Relaxed structures: monolayer ZrS3 on Ti3C2Cl2

The learned potential PET-MAD placed the sheet on the contact. DFT then relaxed the sheet and the contact's outer planes.

The sheet on a slab of the contact (C36Cl36S48Ti54Zr16), relaxed in r2SCAN+rVV10:
190
Lattice="3.6346 5.1548 0 -18.1732 15.4644 0 0 0 31.5142" pbc="T T F"
Cl 0 0 7.075
Cl 1.817 2.577 7.075
Cl -1.212 2.864 7.075
Cl 0.606 5.441 7.075
Cl -2.423 5.728 7.075
Cl -5.452 6.014 7.075
Cl -0.606 8.305 7.075
Cl -3.635 8.591 7.075
Cl -6.663 8.878 7.075
Cl -9.692 9.164 7.075
Cl -4.846 11.455 7.075
Cl -7.875 11.742 7.075
Cl -10.904 12.028 7.075
Cl -13.933 12.314 7.075
Cl -9.087 14.605 7.075
Cl -12.116 14.892 7.075
Cl -15.144 15.178 7.075
Cl -13.327 17.755 7.075
Ti 0.202 1.814 8.795
Ti 2.019 4.391 8.795
Ti -1.01 4.678 8.795
Ti -4.038 4.964 8.795
Ti 0.808 7.255 8.795
Ti -2.221 7.541 8.795
Ti -5.25 7.828 8.795
Ti -8.279 8.114 8.795
Ti -3.433 10.405 8.795
Ti -6.462 10.691 8.795
Ti -9.491 10.978 8.795
Ti -12.519 11.264 8.795
Ti -7.673 13.555 8.795
Ti -10.702 13.842 8.795
Ti -13.731 14.128 8.795
Ti -16.76 14.414 8.795
Ti -11.914 16.705 8.795
Ti -14.942 16.992 8.795
C 0.404 3.627 9.841
C -2.625 3.914 9.841
C 2.221 6.205 9.841
C -0.808 6.491 9.841
C -3.837 6.778 9.841
C -6.865 7.064 9.841
C -2.019 9.355 9.841
C -5.048 9.641 9.841
C -8.077 9.928 9.841
C -11.106 10.214 9.841
C -6.26 12.505 9.841
C -9.289 12.792 9.841
C -12.317 13.078 9.841
C -15.346 13.364 9.841
C -10.5 15.655 9.841
C -13.529 15.942 9.841
C -16.558 16.228 9.841
C -14.741 18.805 9.841
Ti 0.002 0 11.117
Ti 1.819 2.577 11.117
Ti -1.21 2.863 11.117
Ti 0.608 5.44 11.116
Ti -2.422 5.726 11.117
Ti -5.451 6.011 11.117
Ti -0.604 8.304 11.117
Ti -3.633 8.59 11.117
Ti -6.662 8.875 11.117
Ti -9.691 9.162 11.117
Ti -4.845 11.453 11.118
Ti -7.873 11.74 11.117
Ti -10.902 12.027 11.117
Ti -13.931 12.314 11.117
Ti -9.085 14.604 11.117
Ti -12.113 14.892 11.118
Ti -15.142 15.179 11.118
Ti -13.325 17.755 11.117
C 0.206 1.815 12.392
C 2.022 4.392 12.392
C -1.007 4.676 12.392
C -4.036 4.961 12.393
C 0.81 7.255 12.391
C -2.22 7.54 12.392
C -5.249 7.825 12.393
C -8.277 8.111 12.393
C -3.43 10.402 12.394
C -6.459 10.69 12.393
C -9.488 10.977 12.393
C -12.517 11.265 12.393
C -7.67 13.553 12.394
C -10.698 13.842 12.394
C -13.727 14.131 12.393
C -16.757 14.417 12.393
C -11.91 16.707 12.394
C -14.939 16.993 12.394
Ti 0.41 3.616 13.44
Ti -2.619 3.9 13.441
Ti 2.228 6.197 13.437
Ti -0.802 6.481 13.436
Ti -3.831 6.764 13.438
Ti -6.86 7.049 13.441
Ti -2.013 9.341 13.441
Ti -5.042 9.627 13.44
Ti -8.071 9.914 13.438
Ti -11.1 10.202 13.438
Ti -6.254 12.491 13.442
Ti -9.283 12.78 13.441
Ti -12.311 13.069 13.439
Ti -15.34 13.357 13.438
Ti -10.493 15.645 13.441
Ti -13.522 15.933 13.442
Ti -16.551 16.221 13.441
Ti -14.735 18.796 13.439
Cl 0.617 5.417 15.139
Cl -2.407 5.699 15.145
Cl -6.653 8.844 15.146
Cl -9.677 9.134 15.149
Cl -13.921 12.295 15.145
Cl -13.311 17.738 15.15
Cl -14.531 20.598 15.149
Cl -1.199 2.84 15.165
Cl -5.436 5.982 15.159
Cl -0.596 8.276 15.161
Cl -3.626 8.558 15.152
Cl -4.835 11.423 15.166
Cl -7.868 11.711 15.16
Cl -10.896 12.003 15.15
Cl -9.07 14.581 15.158
Cl -12.102 14.871 15.165
Cl -15.136 15.159 15.161
Cl -16.34 18.022 15.16
S -2.973 4.49 18.445
S 0.677 6.531 18.447
S 0.682 1.351 18.451
S 0.673 4.458 18.46
S -6.616 6.577 18.487
S -2.973 6.562 18.464
S -10.244 9.638 18.53
S -6.613 9.655 18.504
S -2.976 9.661 18.463
S -10.232 11.709 18.54
S -6.608 11.726 18.517
S -13.85 14.747 18.509
S -10.23 14.769 18.526
S -13.859 16.818 18.489
S -10.227 16.84 18.531
S -13.851 19.899 18.486
Zr -4.786 5.522 20.036
Zr -1.148 5.509 20.022
Zr 2.491 5.494 20.03
Zr -12.052 10.661 20.108
Zr -8.417 10.673 20.098
Zr -4.784 10.679 20.067
Zr -15.682 15.797 20.058
Zr -12.05 15.803 20.09
S -1.146 2.926 20.912
S -4.784 8.095 20.942
S -1.148 8.09 20.915
S -15.684 18.383 20.933
S -8.418 8.094 20.976
S -12.05 13.234 20.994
S -8.417 13.242 20.998
S -12.049 18.383 20.968
S -2.96 5.509 21.892
S 0.667 5.506 21.889
S -6.588 10.668 21.949
S -2.954 10.667 21.917
S -17.512 15.812 21.908
S -13.88 15.81 21.94
S -10.23 10.663 21.97
S -10.24 15.813 21.966
Zr -2.963 2.929 22.783
Zr 0.663 2.929 22.792
Zr -6.588 8.085 22.83
Zr -2.956 8.084 22.798
Zr -13.879 18.393 22.821
Zr -13.877 13.238 22.852
Zr -10.235 13.239 22.869
Zr -6.592 13.24 22.859
S -1.153 1.896 24.36
S -1.154 3.966 24.358
S 2.467 3.97 24.373
S -4.76 7.043 24.38
S -1.136 7.046 24.36
S -8.395 9.114 24.417
S -4.76 9.113 24.389
S -1.137 9.116 24.364
S -12.063 12.206 24.431
S -8.41 12.202 24.431
S -4.762 12.198 24.41
S -15.707 14.28 24.402
S -12.062 14.277 24.427
S -8.409 14.272 24.434
S -15.705 17.364 24.381
S -12.074 17.364 24.41
